Relaxed structures from a DFT study of the etch step *AlF2 + *F → AlF3(g) (the Al is an adatom, and takes F from the terrace) on NiAl(110) with 9.7 F per nm² on its terrace

They can include metastable forms and reference structures, such as a clean host or a free molecule. Learned potentials proposed many of the starting structures, and made any amorphous part.

A slab (Al33F11Ni32), relaxed in r2SCAN+rVV10 with the first 32 atoms held:
76
Lattice="11.4299 0 0 -5.7149 8.0822 0 0 0 22.5" pbc="T T F"
Al 1.429 0 6
Al 4.286 0 6
Al 7.144 0 6
Al 10.001 0 6
Ni 0 2.021 6
Ni 2.857 2.021 6
Ni 5.715 2.021 6
Ni 8.572 2.021 6
Al -1.429 4.041 6
Al 1.429 4.041 6
Al 4.286 4.041 6
Al 7.144 4.041 6
Ni -2.857 6.062 6
Ni 0 6.062 6
Ni 2.857 6.062 6
Ni 5.715 6.062 6
Ni 0 0 8.021
Ni 2.857 0 8.021
Ni 5.715 0 8.021
Ni 8.572 0 8.021
Al -1.429 2.021 8.021
Al 1.429 2.021 8.021
Al 4.286 2.021 8.021
Al 7.144 2.021 8.021
Ni -2.857 4.041 8.021
Ni 0 4.041 8.021
Ni 2.858 4.041 8.021
Ni 5.715 4.041 8.021
Al -4.286 6.062 8.021
Al -1.429 6.062 8.021
Al 1.429 6.062 8.021
Al 4.286 6.062 8.021
Al 7.144 0.018 9.927
Al -1.389 4.049 9.95
Al 4.247 4.049 9.95
Al 1.429 4.036 9.98
Al 7.144 4.044 10.027
Al -4.286 8.071 9.989
Al -1.435 8.08 9.967
Al 4.292 8.08 9.967
Ni -0.018 2.031 10.081
Ni 2.875 2.031 10.081
Ni 0.006 6.05 10.108
Ni 2.851 6.05 10.108
Ni 5.687 2.039 10.162
Ni 8.601 2.038 10.162
Ni -2.865 6.078 10.17
Ni 5.723 6.078 10.17
Ni 5.767 0.047 11.738
Ni 8.521 0.047 11.737
Ni -0.005 0.025 11.816
Ni 2.861 0.025 11.816
Ni -2.653 4.102 11.779
Ni 5.511 4.102 11.778
Ni 0.047 4.03 11.926
Ni 2.81 4.029 11.925
Al 1.428 1.969 12.101
Al 1.429 6.077 12.218
Al 7.144 2.078 12.286
Al -1.467 2.137 12.449
Al 4.324 2.137 12.448
Al -1.368 6.029 12.382
Al 4.226 6.029 12.383
Al -4.286 6.106 12.548
F 7.145 4.489 13.268
F 0.023 6.726 13.442
F 2.835 6.725 13.443
F 3.672 0.935 13.526
F 10.616 0.935 13.527
F 5.859 2.17 13.563
F 8.428 2.169 13.564
F -2.727 6.391 13.602
F 5.585 6.389 13.603
Al 1.431 3.832 13.931
F 1.429 2.076 14.001
F 1.432 4.525 15.415

A slab (Al33F11Ni32), relaxed in r2SCAN+rVV10 with the first 32 atoms held:
76
Lattice="11.4299 0 0 -5.7149 8.0822 0 0 0 22.5" pbc="T T F"
Al 1.429 0 6
Al 4.286 0 6
Al 7.144 0 6
Al 10.001 0 6
Ni 0 2.021 6
Ni 2.857 2.021 6
Ni 5.715 2.021 6
Ni 8.572 2.021 6
Al -1.429 4.041 6
Al 1.429 4.041 6
Al 4.286 4.041 6
Al 7.144 4.041 6
Ni -2.857 6.062 6
Ni 0 6.062 6
Ni 2.857 6.062 6
Ni 5.715 6.062 6
Ni 0 0 8.021
Ni 2.857 0 8.021
Ni 5.715 0 8.021
Ni 8.572 0 8.021
Al -1.429 2.021 8.021
Al 1.429 2.021 8.021
Al 4.286 2.021 8.021
Al 7.144 2.021 8.021
Ni -2.857 4.041 8.021
Ni 0 4.041 8.021
Ni 2.858 4.041 8.021
Ni 5.715 4.041 8.021
Al -4.286 6.062 8.021
Al -1.429 6.062 8.021
Al 1.429 6.062 8.021
Al 4.286 6.062 8.021
Al 1.404 -0.001 9.932
Al 10.015 0.018 9.925
Al 7.142 0 9.994
Al 4.292 4.011 9.952
Al 7.125 4.049 9.968
Al -1.417 4.054 9.989
Al 1.418 4.06 10.032
Al -1.446 8.073 10.039
Ni 2.811 2.032 10.085
Ni 5.743 2.001 10.124
Ni 8.555 2.041 10.124
Ni 2.911 6.038 10.056
Ni 5.706 6.037 10.105
Ni -0.007 6.101 10.058
Ni 0.029 2.067 10.189
Ni -2.848 6.093 10.255
Ni 8.681 0.106 11.749
Ni 11.387 0.051 11.745
Ni 2.669 0 11.81
Ni -2.913 4.153 11.779
Ni 2.951 4.01 11.89
Ni 5.666 4.026 11.884
Ni -0.032 4.3 11.89
Ni 0.043 7.966 11.881
Al 4.272 1.918 12.077
Al 1.57 6.046 12.1
Al 4.274 6.07 12.21
Al -1.413 2.089 12.255
Al 7.175 2.17 12.323
Al 1.356 2.242 12.419
Al 6.997 5.99 12.415
Al -1.756 6.091 12.963
F 8.716 2.661 13.418
F 2.835 6.684 13.365
F 2.048 1.001 13.465
F 6.787 0.976 13.495
F 5.555 6.718 13.451
F -0.15 2.188 13.555
F -0.929 4.788 13.73
F -0.981 7.408 13.707
F 4.353 2.018 13.944
Al 4.411 3.783 13.905
F -3.339 6.081 13.883
F 4.378 4.446 15.4

A slab (Al33F11Ni32), relaxed in r2SCAN+rVV10 with the first 32 atoms held:
76
Lattice="11.4299 0 0 -5.7149 8.0822 0 0 0 22.5" pbc="T T F"
Al 1.429 0 6
Al 4.286 0 6
Al 7.144 0 6
Al 10.001 0 6
Ni 0 2.021 6
Ni 2.857 2.021 6
Ni 5.715 2.021 6
Ni 8.572 2.021 6
Al -1.429 4.041 6
Al 1.429 4.041 6
Al 4.286 4.041 6
Al 7.144 4.041 6
Ni -2.857 6.062 6
Ni 0 6.062 6
Ni 2.857 6.062 6
Ni 5.715 6.062 6
Ni 0 0 8.021
Ni 2.857 0 8.021
Ni 5.715 0 8.021
Ni 8.572 0 8.021
Al -1.429 2.021 8.021
Al 1.429 2.021 8.021
Al 4.286 2.021 8.021
Al 7.144 2.021 8.021
Ni -2.857 4.041 8.021
Ni 0 4.041 8.021
Ni 2.858 4.041 8.021
Ni 5.715 4.041 8.021
Al -4.286 6.062 8.021
Al -1.429 6.062 8.021
Al 1.429 6.062 8.021
Al 4.286 6.062 8.021
Al -1.466 4.031 9.912
Al 7.168 4.034 9.942
Al 1.416 0.021 9.98
Al 4.264 0.033 9.981
Al 1.394 4.048 10.049
Al 4.311 4.04 9.973
Ni 5.799 6.032 10.036
Al 1.433 8.079 9.996
Al 4.313 8.08 9.967
Ni 2.809 2.079 10.112
Ni 5.77 2.051 10.086
Ni 2.807 6.03 10.058
Ni -0.033 6.097 10.117
Ni 8.567 1.98 10.175
Ni -2.87 6.106 10.166
Ni 0.041 2.022 10.316
Ni 5.663 0.023 11.815
Ni 2.83 0.091 11.823
Ni -2.871 4.08 11.771
Ni -0.258 4.05 11.768
Ni 2.956 8.031 11.814
Ni 5.677 8.012 11.84
Ni 2.966 4.104 11.865
Ni 5.835 4.081 11.894
Al 4.333 6.007 11.958
Al 4.315 2.042 12.074
Al 1.358 6.043 12.247
Al -1.465 6.19 12.313
Al 9.95 1.959 12.396
Al 7.195 2.105 12.379
Al -4.221 6.011 12.476
Al 1.234 2.135 12.701
F -0.059 5.561 13.42
F 2.133 0.909 13.54
F 6.437 0.971 13.481
F 2.304 6.804 13.494
F 8.611 2.318 13.603
F 1.894 3.516 13.554
F -2.724 5.998 13.638
F 6.194 6.903 13.591
F -0.26 1.999 13.757
F 4.273 2.3 13.935
Al 4.939 3.936 13.97
F 4.885 4.547 15.483

A slab (Al32F8Ni32), relaxed in r2SCAN+rVV10 with the first 32 atoms held:
72
Lattice="11.4299 0 0 -5.7149 8.0822 0 0 0 22.5" pbc="T T F"
Al 1.429 0 6
Al 4.286 0 6
Al 7.144 0 6
Al 10.001 0 6
Ni 0 2.021 6
Ni 2.857 2.021 6
Ni 5.715 2.021 6
Ni 8.572 2.021 6
Al -1.429 4.041 6
Al 1.429 4.041 6
Al 4.286 4.041 6
Al 7.144 4.041 6
Ni -2.857 6.062 6
Ni 0 6.062 6
Ni 2.857 6.062 6
Ni 5.715 6.062 6
Ni 0 0 8.021
Ni 2.857 0 8.021
Ni 5.715 0 8.021
Ni 8.572 0 8.021
Al -1.429 2.021 8.021
Al 1.429 2.021 8.021
Al 4.286 2.021 8.021
Al 7.144 2.021 8.021
Ni -2.857 4.041 8.021
Ni 0 4.041 8.021
Ni 2.858 4.041 8.021
Ni 5.715 4.041 8.021
Al -4.286 6.062 8.021
Al -1.429 6.062 8.021
Al 1.429 6.062 8.021
Al 4.286 6.062 8.021
Al 1.428 4.011 9.95
Al 7.168 4.073 9.942
Al 4.296 0.019 9.999
Al 7.152 0.014 9.974
Al -1.426 4.054 9.987
Al 4.278 4.069 10.026
Ni 2.814 6.038 9.971
Ni 5.744 6.099 10.045
Al 4.259 8.079 9.985
Al 1.425 0.042 10.071
Ni -0.034 2.001 10.102
Ni 2.874 2.044 10.055
Ni 8.571 2.028 10.127
Ni 5.748 2.084 10.106
Ni -2.86 6.13 10.126
Ni -0.002 6.069 10.077
Ni 5.779 0.101 11.793
Ni 0.065 4.014 11.809
Ni -2.866 4.091 11.81
Ni 5.856 4.216 11.816
Ni 2.979 0.28 11.881
Ni 2.7 4.044 11.906
Ni 2.818 8.021 11.862
Ni 5.532 8.067 11.873
Al 4.173 5.99 12.065
Al 4.37 2.274 12.21
Al -1.35 6.011 12.257
Al 1.411 6.055 12.255
Al -1.444 2.081 12.433
Al 7.142 2.143 12.397
Al -4.192 6.098 12.41
F -2.63 6.567 13.434
F 0.012 6.436 13.485
F 6.305 7.064 13.529
F 2.26 1.3 13.594
F 8.492 1.873 13.621
F 5.651 1.959 13.565
Al 1.371 2.8 13.656
F -0.296 2.039 13.858
F 1.593 3.531 15.12

A slab (Al32F8Ni32), relaxed in r2SCAN+rVV10 with the first 32 atoms held:
72
Lattice="11.4299 0 0 -5.7149 8.0822 0 0 0 22.5" pbc="T T F"
Al 1.429 0 6
Al 4.286 0 6
Al 7.144 0 6
Al 10.001 0 6
Ni 0 2.021 6
Ni 2.857 2.021 6
Ni 5.715 2.021 6
Ni 8.572 2.021 6
Al -1.429 4.041 6
Al 1.429 4.041 6
Al 4.286 4.041 6
Al 7.144 4.041 6
Ni -2.857 6.062 6
Ni 0 6.062 6
Ni 2.857 6.062 6
Ni 5.715 6.062 6
Ni 0 0 8.021
Ni 2.857 0 8.021
Ni 5.715 0 8.021
Ni 8.572 0 8.021
Al -1.429 2.021 8.021
Al 1.429 2.021 8.021
Al 4.286 2.021 8.021
Al 7.144 2.021 8.021
Ni -2.857 4.041 8.021
Ni 0 4.041 8.021
Ni 2.858 4.041 8.021
Ni 5.715 4.041 8.021
Al -4.286 6.062 8.021
Al -1.429 6.062 8.021
Al 1.429 6.062 8.021
Al 4.286 6.062 8.021
Al 1.431 0.005 9.977
Al 4.288 0.005 10.014
Al 7.166 0.011 9.972
Al 10.012 0.016 9.959
Al -1.425 4.043 9.995
Al 1.431 4.038 9.969
Al 4.271 4.025 9.954
Al 7.137 4.037 9.96
Ni -2.841 6.075 10.033
Ni 5.679 6.068 10.033
Ni 5.714 2.001 10.145
Ni 0.012 6.083 10.078
Ni 2.852 6.08 10.076
Ni 0.004 2.046 10.164
Ni 2.856 2.008 10.169
Ni 8.577 2.045 10.165
Ni 0.003 0.087 11.793
Ni 5.796 0.062 11.806
Ni 8.639 0.096 11.784
Ni 5.677 4.047 11.784
Ni -2.908 4.121 11.833
Ni 0.04 4.125 11.842
Ni 2.863 4.071 11.816
Ni -2.911 8.071 11.842
Al 7.07 6.014 12.104
Al -1.443 5.989 12.248
Al 1.502 6.009 12.331
Al 4.319 5.998 12.256
Al 1.428 2.119 12.445
Al 4.28 2.104 12.434
Al 7.141 2.147 12.442
Al -1.425 2.182 12.438
F 5.761 6.58 13.397
F 3.068 6.688 13.413
F 0.51 6.936 13.464
F -2.158 6.952 13.526
F -0.014 1.906 13.67
F 2.864 1.877 13.66
F 5.702 1.872 13.657
F 8.567 1.882 13.654

A slab (Al32F8Ni32), relaxed in r2SCAN+rVV10 with the first 32 atoms held:
72
Lattice="11.4299 0 0 -5.7149 8.0822 0 0 0 22.5" pbc="T T F"
Al 1.429 0 6
Al 4.286 0 6
Al 7.144 0 6
Al 10.001 0 6
Ni 0 2.021 6
Ni 2.857 2.021 6
Ni 5.715 2.021 6
Ni 8.572 2.021 6
Al -1.429 4.041 6
Al 1.429 4.041 6
Al 4.286 4.041 6
Al 7.144 4.041 6
Ni -2.857 6.062 6
Ni 0 6.062 6
Ni 2.857 6.062 6
Ni 5.715 6.062 6
Ni 0 0 8.021
Ni 2.857 0 8.021
Ni 5.715 0 8.021
Ni 8.572 0 8.021
Al -1.429 2.021 8.021
Al 1.429 2.021 8.021
Al 4.286 2.021 8.021
Al 7.144 2.021 8.021
Ni -2.857 4.041 8.021
Ni 0 4.041 8.021
Ni 2.858 4.041 8.021
Ni 5.715 4.041 8.021
Al -4.286 6.062 8.021
Al -1.429 6.062 8.021
Al 1.429 6.062 8.021
Al 4.286 6.062 8.021
Al -1.388 4.066 9.925
Al -4.338 8.057 9.913
Al 7.177 0.008 9.99
Ni 8.588 2.052 9.983
Al 1.437 4.047 9.958
Al 4.265 4.031 9.978
Al 7.14 4.047 10.043
Al -1.418 8.08 10.048
Al 4.27 8.081 9.958
Ni 0.001 2.027 10.068
Ni 2.831 1.998 10.082
Ni 5.72 2.026 10.103
Ni 5.693 6.022 10.132
Ni -2.861 6.052 10.129
Ni 0.026 6.108 10.152
Ni 2.867 6.069 10.171
Ni -3.08 8.079 11.746
Ni -2.648 3.991 11.78
Ni 5.581 3.964 11.844
Ni 0.022 4.091 11.772
Ni 2.81 4.099 11.818
Ni 5.674 8.059 11.787
Ni 5.869 0.083 11.858
Ni 8.654 0.081 11.876
Al 4.14 1.98 12.245
Al 7.296 2.05 12.213
Al -1.365 2.001 12.257
Al 1.35 1.964 12.303
Al -1.419 6.076 12.327
Al 4.278 6.107 12.436
Al 7.105 6.072 12.351
Al 1.435 6.163 12.421
F 2.695 2.548 13.442
F 4.82 0.994 13.498
F 6.656 2.986 13.529
F -2.866 5.987 13.548
F 0.019 2.306 13.559
F 5.737 5.86 13.627
F -0.05 6.111 13.62
F 2.835 5.946 13.669

A slab (Al32F8Ni32), relaxed in r2SCAN+rVV10 with the first 32 atoms held:
72
Lattice="11.4299 0 0 -5.7149 8.0822 0 0 0 22.5" pbc="T T F"
Al 1.429 0 6
Al 4.286 0 6
Al 7.144 0 6
Al 10.001 0 6
Ni 0 2.021 6
Ni 2.857 2.021 6
Ni 5.715 2.021 6
Ni 8.572 2.021 6
Al -1.429 4.041 6
Al 1.429 4.041 6
Al 4.286 4.041 6
Al 7.144 4.041 6
Ni -2.857 6.062 6
Ni 0 6.062 6
Ni 2.857 6.062 6
Ni 5.715 6.062 6
Ni 0 0 8.021
Ni 2.857 0 8.021
Ni 5.715 0 8.021
Ni 8.572 0 8.021
Al -1.429 2.021 8.021
Al 1.429 2.021 8.021
Al 4.286 2.021 8.021
Al 7.144 2.021 8.021
Ni -2.857 4.041 8.021
Ni 0 4.041 8.021
Ni 2.858 4.041 8.021
Ni 5.715 4.041 8.021
Al -4.286 6.062 8.021
Al -1.429 6.062 8.021
Al 1.429 6.062 8.021
Al 4.286 6.062 8.021
Al 10.017 0.004 9.947
Ni 5.713 6.061 9.945
Al 1.41 0 9.96
Al 4.28 0.006 9.971
Al 7.135 0.002 10.036
Al -1.433 4.034 9.978
Al 1.422 4.041 10.031
Al 4.3 4.038 9.95
Al 7.124 4.04 9.957
Ni 2.863 6.065 10.012
Ni 2.86 2.037 10.117
Ni 8.575 2.005 10.118
Ni -0.005 6.062 10.093
Ni -0.009 2.035 10.166
Ni 5.703 2.006 10.167
Ni -2.787 6.06 10.249
Ni 2.763 0.034 11.765
Ni 8.465 4.005 11.766
Ni -0.052 4.121 11.836
Ni 2.969 4.092 11.817
Ni 5.698 4.096 11.822
Ni -0.072 8.006 11.838
Ni 2.974 8.038 11.82
Ni 5.697 8.031 11.823
Al 1.534 6.07 12.231
Al 4.348 6.063 12.157
Al 7.051 6.067 12.235
Al 7.148 1.945 12.331
Al 1.437 2.082 12.334
Al 10.037 1.934 12.384
Al 4.319 2.114 12.388
Al -1.718 6.063 12.794
F 8.611 2.3 13.542
F 2.898 1.776 13.554
F 5.769 1.947 13.593
F 0.049 2.107 13.591
F -1.005 4.708 13.589
F -1.003 7.409 13.606
F -3.305 6.057 13.738
F 1.466 6.045 13.906

A slab (Al32F8Ni32), relaxed in r2SCAN+rVV10 with the first 32 atoms held:
72
Lattice="11.4299 0 0 -5.7149 8.0822 0 0 0 22.5" pbc="T T F"
Al 1.429 0 6
Al 4.286 0 6
Al 7.144 0 6
Al 10.001 0 6
Ni 0 2.021 6
Ni 2.857 2.021 6
Ni 5.715 2.021 6
Ni 8.572 2.021 6
Al -1.429 4.041 6
Al 1.429 4.041 6
Al 4.286 4.041 6
Al 7.144 4.041 6
Ni -2.857 6.062 6
Ni 0 6.062 6
Ni 2.857 6.062 6
Ni 5.715 6.062 6
Ni 0 0 8.021
Ni 2.857 0 8.021
Ni 5.715 0 8.021
Ni 8.572 0 8.021
Al -1.429 2.021 8.021
Al 1.429 2.021 8.021
Al 4.286 2.021 8.021
Al 7.144 2.021 8.021
Ni -2.857 4.041 8.021
Ni 0 4.041 8.021
Ni 2.858 4.041 8.021
Ni 5.715 4.041 8.021
Al -4.286 6.062 8.021
Al -1.429 6.062 8.021
Al 1.429 6.062 8.021
Al 4.286 6.062 8.021
Al 10.037 0.012 9.934
Ni 2.861 2.021 9.949
Al 7.116 4.034 9.923
Al -1.463 8.07 9.934
Al 1.43 0.009 9.988
Al 7.153 0.006 10.035
Ni 0.001 2.049 10.043
Al -1.414 4.055 10.045
Al 1.445 4.053 9.986
Al 4.267 4.053 9.971
Ni 5.702 2 10.1
Ni -2.874 6.063 10.112
Ni 5.722 6.088 10.13
Ni 8.588 2.032 10.169
Ni 0.031 6.048 10.192
Ni 2.843 6.064 10.185
Ni 5.696 4.086 11.762
Ni 8.404 4.068 11.76
Ni -0.212 8.078 11.773
Ni 3.112 8.057 11.794
Ni 2.864 0.027 11.856
Ni -0.009 0.111 11.861
Ni 0.136 3.958 11.868
Ni 2.887 3.965 11.865
Al 1.527 1.968 12.107
Al 4.271 2.024 12.247
Al 7.06 2.024 12.284
Al -1.478 6.08 12.337
Al 4.344 6.074 12.419
Al -4.31 6.185 12.375
Al 9.922 2.01 12.457
Al 1.439 6.059 12.532
F 1.392 7.684 13.263
F 5.681 2.086 13.537
F -2.871 5.609 13.52
F 8.338 1.967 13.56
F -0.739 3.025 13.631
F -0.133 5.739 13.569
F 2.95 5.75 13.633
F 5.771 5.942 13.658

A slab (Al32F8Ni32), relaxed in r2SCAN+rVV10 with the first 32 atoms held:
72
Lattice="11.4299 0 0 -5.7149 8.0822 0 0 0 22.5" pbc="T T F"
Al 1.429 0 6
Al 4.286 0 6
Al 7.144 0 6
Al 10.001 0 6
Ni 0 2.021 6
Ni 2.857 2.021 6
Ni 5.715 2.021 6
Ni 8.572 2.021 6
Al -1.429 4.041 6
Al 1.429 4.041 6
Al 4.286 4.041 6
Al 7.144 4.041 6
Ni -2.857 6.062 6
Ni 0 6.062 6
Ni 2.857 6.062 6
Ni 5.715 6.062 6
Ni 0 0 8.021
Ni 2.857 0 8.021
Ni 5.715 0 8.021
Ni 8.572 0 8.021
Al -1.429 2.021 8.021
Al 1.429 2.021 8.021
Al 4.286 2.021 8.021
Al 7.144 2.021 8.021
Ni -2.857 4.041 8.021
Ni 0 4.041 8.021
Ni 2.858 4.041 8.021
Ni 5.715 4.041 8.021
Al -4.286 6.062 8.021
Al -1.429 6.062 8.021
Al 1.429 6.062 8.021
Al 4.286 6.062 8.021
Al 7.16 0.002 9.934
Ni -0.034 2.021 9.932
Al 7.16 4.039 9.934
Al 1.421 0.009 10
Al 4.298 0.008 10.033
Ni 2.872 2.021 10.048
Al 1.421 4.032 10
Al 4.298 4.034 10.033
Al -1.429 4.054 9.95
Al 4.286 8.069 9.951
Ni 8.582 2.02 10.085
Ni 2.864 6.014 10.149
Ni -2.851 6.11 10.149
Ni 0.002 6.055 10.108
Ni 5.717 6.069 10.108
Ni 5.669 2.021 10.334
Ni 11.343 0.045 11.839
Ni -0.087 3.997 11.839
Ni -2.845 4.05 11.769
Ni 5.909 4.065 11.799
Ni 0.194 8.059 11.799
Ni 2.869 8.073 11.769
Ni 2.799 0.143 11.862
Ni 2.799 3.899 11.862
Al 1.254 2.021 12.057
Al 9.997 2.021 12.294
Al 1.439 5.933 12.324
Al -1.438 6.006 12.334
Al 4.277 6.118 12.333
Al -4.276 6.192 12.324
Al 7.276 2.02 12.425
Al 4.549 2.021 12.798
F 5.679 5.629 13.488
F -0.036 6.495 13.489
F 3.787 0.701 13.622
F 3.786 3.341 13.622
F 2.851 6.039 13.574
F -2.865 6.089 13.574
F 8.706 2.019 13.651
F 6.084 2.022 13.817

A slab (Al33F11Ni32), relaxed in r2SCAN+rVV10 with the first 32 atoms held:
76
Lattice="11.4299 0 0 -5.7149 8.0822 0 0 0 22.5" pbc="T T F"
Al 1.429 0 6
Al 4.286 0 6
Al 7.144 0 6
Al 10.001 0 6
Ni 0 2.021 6
Ni 2.857 2.021 6
Ni 5.715 2.021 6
Ni 8.572 2.021 6
Al -1.429 4.041 6
Al 1.429 4.041 6
Al 4.286 4.041 6
Al 7.144 4.041 6
Ni -2.857 6.062 6
Ni 0 6.062 6
Ni 2.857 6.062 6
Ni 5.715 6.062 6
Ni 0 0 8.021
Ni 2.857 0 8.021
Ni 5.715 0 8.021
Ni 8.572 0 8.021
Al -1.429 2.021 8.021
Al 1.429 2.021 8.021
Al 4.286 2.021 8.021
Al 7.144 2.021 8.021
Ni -2.857 4.041 8.021
Ni 0 4.041 8.021
Ni 2.858 4.041 8.021
Ni 5.715 4.041 8.021
Al -4.286 6.062 8.021
Al -1.429 6.062 8.021
Al 1.429 6.062 8.021
Al 4.286 6.062 8.021
Al -1.506 4.041 9.912
Al 4.364 4.041 9.906
Al 7.136 4.041 9.927
Al 1.431 0.037 9.96
Al 4.289 0 10.02
Al 10.004 0 10.02
Al 1.43 8.046 9.96
Ni -0.054 2.074 10.078
Ni 2.905 2.063 10.081
Al 1.423 4.041 10.059
Ni -0.053 6.008 10.077
Ni 2.906 6.019 10.083
Ni 5.725 1.969 10.177
Ni 8.567 1.974 10.186
Ni -2.863 6.109 10.185
Ni 5.725 6.114 10.176
Ni 0.102 0.11 11.826
Ni 2.767 0.099 11.827
Ni -0.293 4.041 11.844
Ni 3.175 4.04 11.783
Ni 5.784 4.041 11.785
Ni 8.456 4.042 11.763
Ni 0.101 7.972 11.826
Ni 2.766 7.984 11.826
Al 1.442 2.255 12.153
Al 1.442 5.827 12.153
Al 7.151 1.938 12.367
Al 4.414 2.062 12.434
Al 9.91 2.073 12.422
Al -1.52 6.009 12.422
Al 4.414 6.02 12.435
Al -4.278 6.145 12.366
F -0.604 1.066 13.524
F 3.456 1.073 13.506
F -0.604 7.016 13.524
F 3.456 7.008 13.506
F 5.848 2.091 13.642
F 8.475 2.182 13.616
F -2.954 5.899 13.616
F 5.848 5.988 13.642
F 1.483 2.664 13.967
F 1.483 5.418 13.968
Al 0.349 4.041 14.084
F -0.421 4.04 15.527

A slab (Al33F11Ni32), relaxed in r2SCAN+rVV10 with the first 32 atoms held:
76
Lattice="11.4299 0 0 -5.7149 8.0822 0 0 0 22.5" pbc="T T F"
Al 1.429 0 6
Al 4.286 0 6
Al 7.144 0 6
Al 10.001 0 6
Ni 0 2.021 6
Ni 2.857 2.021 6
Ni 5.715 2.021 6
Ni 8.572 2.021 6
Al -1.429 4.041 6
Al 1.429 4.041 6
Al 4.286 4.041 6
Al 7.144 4.041 6
Ni -2.857 6.062 6
Ni 0 6.062 6
Ni 2.857 6.062 6
Ni 5.715 6.062 6
Ni 0 0 8.021
Ni 2.857 0 8.021
Ni 5.715 0 8.021
Ni 8.572 0 8.021
Al -1.429 2.021 8.021
Al 1.429 2.021 8.021
Al 4.286 2.021 8.021
Al 7.144 2.021 8.021
Ni -2.857 4.041 8.021
Ni 0 4.041 8.021
Ni 2.858 4.041 8.021
Ni 5.715 4.041 8.021
Al -4.286 6.062 8.021
Al -1.429 6.062 8.021
Al 1.429 6.062 8.021
Al 4.286 6.062 8.021
Al 4.34 4.037 9.91
Al 7.137 4.029 9.913
Al 1.413 0.028 9.954
Al 9.989 0 10.048
Ni 2.89 2.056 9.994
Al -1.492 4.018 9.96
Al -1.414 8.066 9.989
Al 1.428 8.059 9.973
Ni -0.022 2.046 10.102
Ni 5.732 1.975 10.124
Al 1.428 4.024 10.051
Ni -0.043 5.988 10.123
Ni 2.896 6.017 10.08
Ni -2.883 6.087 10.107
Ni 5.712 6.104 10.175
Ni 8.618 1.978 10.376
Ni 5.772 4.004 11.743
Ni 2.811 0.093 11.792
Ni -0.184 4.019 11.825
Ni 3.089 4.025 11.838
Ni 8.385 4.012 11.78
Ni 0.042 7.97 11.839
Ni 0.117 0.15 11.853
Ni 2.701 7.955 11.865
Al 4.313 2.006 12.209
Al 1.557 2.116 12.213
Al 1.422 5.843 12.192
Al -1.547 6.079 12.274
Al -4.311 6.194 12.299
Al 7.032 1.931 12.431
Al 4.368 5.985 12.384
Al 9.737 2.025 12.794
F -2.96 5.546 13.421
F 3.42 6.918 13.524
F 10.741 0.871 13.589
F 5.557 1.961 13.599
F -1.023 3.434 13.588
F 5.831 5.893 13.567
F -0.722 6.919 13.552
F 8.222 1.941 13.823
F 1.468 2.548 14.036
F 1.342 5.371 13.997
Al 2.494 4.009 14.095
F 3.323 4.052 15.505

A slab (Al33F11Ni32), relaxed in r2SCAN+rVV10 with the first 32 atoms held:
76
Lattice="11.4299 0 0 -5.7149 8.0822 0 0 0 22.5" pbc="T T F"
Al 1.429 0 6
Al 4.286 0 6
Al 7.144 0 6
Al 10.001 0 6
Ni 0 2.021 6
Ni 2.857 2.021 6
Ni 5.715 2.021 6
Ni 8.572 2.021 6
Al -1.429 4.041 6
Al 1.429 4.041 6
Al 4.286 4.041 6
Al 7.144 4.041 6
Ni -2.857 6.062 6
Ni 0 6.062 6
Ni 2.857 6.062 6
Ni 5.715 6.062 6
Ni 0 0 8.021
Ni 2.857 0 8.021
Ni 5.715 0 8.021
Ni 8.572 0 8.021
Al -1.429 2.021 8.021
Al 1.429 2.021 8.021
Al 4.286 2.021 8.021
Al 7.144 2.021 8.021
Ni -2.857 4.041 8.021
Ni 0 4.041 8.021
Ni 2.858 4.041 8.021
Ni 5.715 4.041 8.021
Al -4.286 6.062 8.021
Al -1.429 6.062 8.021
Al 1.429 6.062 8.021
Al 4.286 6.062 8.021
Al 1.451 0.039 9.95
Al -1.485 4.019 9.91
Al 7.158 4.042 9.906
Al 4.349 4.05 9.941
Al 1.383 8.048 9.972
Al -1.415 8.076 9.988
Al 4.28 8.077 10.05
Ni -0.041 2.046 10.08
Ni 2.916 2.065 10.092
Al 1.415 4.028 10.051
Ni -0.062 5.999 10.083
Ni 2.883 6.011 10.106
Ni 5.752 6.115 10.13
Ni 5.711 2.004 10.189
Ni 8.555 1.954 10.176
Ni -2.846 6.095 10.178
Ni 5.874 4.004 11.739
Ni 8.505 4.03 11.747
Ni 0.177 0.065 11.834
Ni 2.856 0.15 11.83
Ni 3.047 4.111 11.801
Ni 2.665 7.979 11.828
Ni -0.255 4.014 11.851
Ni -0.02 7.921 11.862
Al 1.437 2.14 12.191
Al 1.392 5.849 12.199
Al 4.389 6.11 12.259
Al -4.275 6.157 12.313
Al 7.138 1.932 12.354
Al 4.392 1.979 12.382
Al 9.896 2.048 12.384
Al -1.538 5.964 12.46
F 5.751 5.558 13.432
F -0.668 1.006 13.481
F 3.773 3.211 13.476
F 3.495 6.971 13.473
F 5.819 1.743 13.6
F 8.453 2.206 13.597
F -3.034 5.899 13.617
F -0.678 6.944 13.628
F 1.397 2.552 14.008
F 1.477 5.378 14.006
Al 0.349 3.993 14.103
F -0.453 4.01 15.529
